Relaxed structures from a DFT study of one K atom on free-standing monolayer 1H-MoS2 with a 21.8° tilt boundary of pentagons and heptagons, with Mo-Mo bonds

They can include metastable forms and reference structures, such as a clean host or a free molecule. Learned potentials proposed many of the starting structures, and made any amorphous part.

A slab (KMo40S80, net moment 1 μB), relaxed in r2SCAN+rVV10:
121
Lattice="16.932 0 0 0 20.971 0 0 0 17" pbc="T T F"
S 3.618 1.441 5.745
S 12.135 1.441 5.74
S 2.391 7.426 5.748
S 10.834 7.43 5.749
S 4.818 9.436 5.705
S 13.26 9.446 5.671
S 4.816 11.535 5.708
S 13.262 11.519 5.674
S 12.129 19.529 5.745
S 6.572 0 5.84
S 0.539 2.323 5.756
S 9.023 2.276 5.775
S 6.101 3.292 5.814
S 14.561 3.365 5.801
S 2.995 4.415 5.796
S 11.459 4.428 5.801
S 8.438 5.468 5.786
S 16.914 5.489 5.787
S 5.452 6.455 5.785
S 13.918 6.522 5.796
S 7.865 8.707 5.829
S 16.349 8.696 5.815
S 1.889 10.486 5.781
S 10.351 10.486 5.767
S 7.863 12.266 5.831
S 16.35 12.276 5.819
S 2.388 13.547 5.755
S 10.833 13.542 5.752
S 13.917 14.448 5.801
S 5.446 14.518 5.79
S 8.432 15.504 5.791
S 16.914 15.484 5.797
S 11.453 16.545 5.808
S 2.989 16.558 5.807
S 14.559 17.611 5.816
S 6.095 17.68 5.819
S 0.536 18.653 5.773
S 9.018 18.696 5.781
S 3.611 19.532 5.751
S 15.122 0.002 5.877
Mo 1.881 1.17 7.347
Mo 7.253 1.812 7.348
Mo 15.733 1.914 7.343
Mo 4.267 3.086 7.346
Mo 12.747 3.116 7.345
Mo 1.16 4.094 7.345
Mo 9.627 4.09 7.345
Mo 6.663 5.071 7.344
Mo 15.132 5.128 7.344
Mo 3.617 6.118 7.343
Mo 12.076 6.143 7.342
Mo 0.607 7.215 7.343
Mo 9.052 7.205 7.342
Mo 6.074 8.183 7.343
Mo 14.582 8.261 7.342
Mo 2.999 9.068 7.344
Mo 11.453 9.075 7.342
Mo 0.109 10.486 7.345
Mo 8.608 10.486 7.342
Mo 2.998 11.902 7.347
Mo 11.454 11.896 7.343
Mo 14.581 12.705 7.346
Mo 6.072 12.788 7.346
Mo 9.049 13.766 7.345
Mo 12.074 14.829 7.347
Mo 6.658 15.901 7.349
Mo 4.661 0.001 7.352
Mo 13.173 0 7.351
Mo 10.426 1.165 7.351
Mo 0.606 13.755 7.352
Mo 3.613 14.854 7.352
Mo 15.131 15.836 7.351
Mo 1.157 16.877 7.359
Mo 9.621 16.882 7.351
Mo 4.261 17.888 7.353
Mo 12.736 17.857 7.352
Mo 15.73 19.074 7.355
Mo 7.248 19.16 7.353
Mo 1.88 19.812 7.357
Mo 10.422 19.806 7.357
S 15.125 0.021 8.818
S 6.574 0.003 8.862
S 0.538 2.327 8.934
S 9.022 2.283 8.92
S 6.1 3.296 8.878
S 14.561 3.368 8.886
S 2.996 4.418 8.892
S 11.46 4.431 8.887
S 8.438 5.471 8.901
S 16.913 5.491 8.901
S 5.452 6.456 8.902
S 13.917 6.523 8.889
S 2.391 7.426 8.938
S 10.834 7.431 8.935
S 7.865 8.707 8.856
S 16.347 8.695 8.872
S 1.889 10.483 8.909
S 10.351 10.485 8.917
S 7.864 12.262 8.857
S 16.347 12.269 8.875
S 2.391 13.541 8.945
S 10.832 13.538 8.937
S 13.914 14.44 8.894
S 5.45 14.514 8.907
S 8.432 15.498 8.905
S 16.91 15.475 8.911
S 11.45 16.539 8.891
S 2.995 16.553 8.902
S 14.548 17.596 8.886
S 6.096 17.677 8.883
S 0.541 18.654 8.948
S 9.015 18.689 8.926
S 3.617 1.446 8.95
S 12.135 1.449 8.958
S 4.818 9.434 8.981
S 13.259 9.443 9.014
S 4.818 11.532 8.982
S 13.26 11.516 9.012
S 3.619 19.534 8.955
S 12.133 19.53 8.968
K 15.434 19.283 11.329

A slab (KMo40S80, net moment 1 μB), relaxed in r2SCAN+rVV10:
121
Lattice="16.932 0 0 0 20.971 0 0 0 17" pbc="T T F"
S 3.638 1.44 5.729
S 12.112 1.444 5.732
S 2.389 7.424 5.744
S 10.841 7.432 5.744
S 4.816 9.434 5.699
S 13.269 9.447 5.667
S 4.819 11.532 5.702
S 13.272 11.521 5.67
S 2.39 13.547 5.749
S 10.844 13.544 5.746
S 3.639 19.533 5.731
S 12.109 19.528 5.736
S 6.586 0.001 5.835
S 15.066 0.006 5.848
S 0.545 2.298 5.767
S 9.017 2.287 5.768
S 6.103 3.302 5.808
S 14.566 3.338 5.804
S 2.994 4.416 5.794
S 11.462 4.43 5.795
S 8.443 5.475 5.781
S 16.916 5.48 5.78
S 5.453 6.456 5.779
S 13.926 6.511 5.793
S 7.867 8.711 5.824
S 16.351 8.693 5.809
S 1.889 10.486 5.775
S 10.359 10.488 5.761
S 7.87 12.267 5.824
S 16.354 12.28 5.812
S 5.452 14.514 5.784
S 13.929 14.462 5.797
S 8.442 15.5 5.783
S 16.918 15.493 5.788
S 11.461 16.546 5.801
S 2.994 16.556 5.8
S 14.569 17.642 5.818
S 6.102 17.67 5.811
S 0.549 18.678 5.778
S 9.016 18.688 5.771
Mo 4.678 0.001 7.346
Mo 13.145 0.001 7.345
Mo 1.938 1.169 7.344
Mo 10.409 1.167 7.344
Mo 7.254 1.821 7.343
Mo 15.718 1.863 7.34
Mo 4.27 3.093 7.342
Mo 12.741 3.11 7.34
Mo 1.164 4.095 7.342
Mo 9.63 4.096 7.34
Mo 6.669 5.076 7.339
Mo 15.139 5.11 7.34
Mo 3.618 6.117 7.339
Mo 12.082 6.141 7.337
Mo 0.604 7.209 7.339
Mo 9.057 7.21 7.337
Mo 6.075 8.182 7.337
Mo 14.587 8.255 7.337
Mo 2.997 9.067 7.338
Mo 11.461 9.077 7.336
Mo 0.108 10.486 7.339
Mo 8.614 10.49 7.337
Mo 3 11.902 7.34
Mo 11.463 11.897 7.337
Mo 14.589 12.714 7.34
Mo 6.078 12.784 7.339
Mo 0.606 13.761 7.346
Mo 9.058 13.766 7.339
Mo 12.084 14.834 7.341
Mo 3.618 14.853 7.344
Mo 6.668 15.896 7.342
Mo 15.141 15.858 7.346
Mo 9.628 16.879 7.344
Mo 4.27 17.878 7.345
Mo 12.734 17.867 7.347
Mo 15.722 19.13 7.347
Mo 7.252 19.153 7.346
Mo 1.944 19.81 7.349
Mo 10.406 19.807 7.349
Mo 1.166 16.875 7.351
S 15.066 0.022 8.837
S 7.867 8.712 8.849
S 6.588 0.003 8.855
S 0.545 2.301 8.918
S 9.017 2.292 8.916
S 6.103 3.305 8.875
S 14.565 3.342 8.875
S 2.995 4.419 8.888
S 11.463 4.433 8.883
S 8.443 5.478 8.897
S 16.915 5.483 8.9
S 5.454 6.458 8.898
S 13.925 6.513 8.882
S 2.389 7.425 8.933
S 10.841 7.433 8.929
S 16.35 8.693 8.867
S 1.889 10.483 8.903
S 10.359 10.487 8.911
S 7.871 12.264 8.851
S 16.352 12.274 8.87
S 2.393 13.542 8.937
S 10.843 13.54 8.931
S 5.456 14.51 8.899
S 13.925 14.455 8.886
S 8.441 15.495 8.899
S 16.916 15.485 8.906
S 11.458 16.54 8.886
S 3 16.551 8.894
S 14.559 17.629 8.874
S 6.103 17.667 8.877
S 0.557 18.677 8.925
S 9.013 18.682 8.92
S 3.639 1.445 8.957
S 12.111 1.451 8.954
S 4.817 9.432 8.975
S 13.267 9.444 9.006
S 4.822 11.531 8.976
S 13.269 11.518 9.005
S 3.646 19.533 8.961
S 12.11 19.531 8.962
K 15.555 19.261 11.333

A slab (KMo40S80, net moment 1 μB), relaxed in r2SCAN+rVV10:
121
Lattice="16.932 0 0 0 20.971 0 0 0 17" pbc="T T F"
S 4.81 9.437 5.922
S 13.26 9.448 5.891
S 4.809 11.535 5.921
S 13.26 11.523 5.891
S 3.634 1.439 5.964
S 12.096 1.44 5.967
S 0.536 2.288 5.997
S 9.004 2.285 6.003
S 6.092 3.305 6.041
S 14.556 3.32 6.037
S 2.989 4.417 6.021
S 11.452 4.423 6.026
S 8.434 5.473 6.009
S 16.907 5.475 6.003
S 5.446 6.459 6.006
S 13.918 6.502 6.019
S 2.381 7.424 5.966
S 10.834 7.427 5.97
S 7.862 8.707 6.048
S 16.341 8.69 6.028
S 1.878 10.485 5.994
S 10.35 10.485 5.984
S 7.86 12.262 6.048
S 16.341 12.28 6.028
S 2.38 13.547 5.966
S 10.833 13.543 5.97
S 5.445 14.513 6.006
S 13.917 14.469 6.019
S 8.433 15.497 6.009
S 16.906 15.496 6.003
S 11.451 16.547 6.026
S 2.988 16.554 6.021
S 6.091 17.666 6.041
S 14.555 17.65 6.037
S 0.536 18.682 5.997
S 9.003 18.685 6.003
S 3.634 19.532 5.964
S 12.096 19.531 5.967
S 6.575 0 6.072
S 15.037 0 6.069
Mo 4.669 0 7.584
Mo 13.132 0 7.583
Mo 1.931 1.168 7.569
Mo 10.396 1.166 7.58
Mo 7.24 1.823 7.578
Mo 15.702 1.832 7.57
Mo 4.259 3.099 7.576
Mo 12.728 3.104 7.573
Mo 1.16 4.1 7.568
Mo 9.62 4.095 7.571
Mo 6.66 5.08 7.569
Mo 15.132 5.1 7.565
Mo 3.61 6.121 7.565
Mo 12.074 6.136 7.564
Mo 0.594 7.209 7.56
Mo 9.049 7.208 7.564
Mo 6.068 8.188 7.561
Mo 14.579 8.252 7.558
Mo 2.989 9.069 7.558
Mo 11.454 9.075 7.559
Mo 0.097 10.485 7.557
Mo 8.606 10.484 7.56
Mo 2.988 11.902 7.558
Mo 11.453 11.895 7.559
Mo 14.579 12.719 7.558
Mo 6.067 12.784 7.561
Mo 0.593 13.762 7.56
Mo 9.048 13.762 7.563
Mo 12.073 14.834 7.564
Mo 3.609 14.85 7.565
Mo 6.659 15.891 7.569
Mo 15.131 15.87 7.565
Mo 1.159 16.871 7.568
Mo 9.619 16.875 7.571
Mo 4.259 17.872 7.576
Mo 12.728 17.866 7.573
Mo 7.24 19.147 7.578
Mo 15.702 19.138 7.57
Mo 1.931 19.803 7.569
Mo 10.396 19.804 7.58
S 6.582 0 9.089
S 15.051 0 9.088
S 0.532 2.31 9.14
S 6.094 3.313 9.108
S 14.556 3.328 9.102
S 2.986 4.429 9.117
S 11.453 4.432 9.113
S 8.434 5.481 9.126
S 16.905 5.486 9.123
S 5.445 6.466 9.124
S 13.919 6.508 9.105
S 7.861 8.71 9.075
S 16.341 8.694 9.087
S 1.877 10.485 9.12
S 10.351 10.485 9.134
S 7.859 12.259 9.074
S 16.34 12.276 9.087
S 5.444 14.506 9.124
S 13.919 14.463 9.105
S 8.434 15.489 9.126
S 16.904 15.485 9.123
S 2.986 16.542 9.117
S 11.453 16.538 9.113
S 14.556 17.642 9.102
S 6.093 17.657 9.108
S 0.532 18.66 9.14
S 3.633 1.447 9.192
S 12.096 1.447 9.191
S 9.004 2.294 9.151
S 2.378 7.431 9.155
S 10.835 7.433 9.154
S 4.808 9.438 9.198
S 13.261 9.448 9.226
S 4.806 11.535 9.198
S 13.261 11.522 9.226
S 2.377 13.54 9.155
S 10.835 13.537 9.154
S 9.003 18.676 9.151
S 3.633 19.524 9.192
S 12.096 19.523 9.191
K 1.305 0 11.109
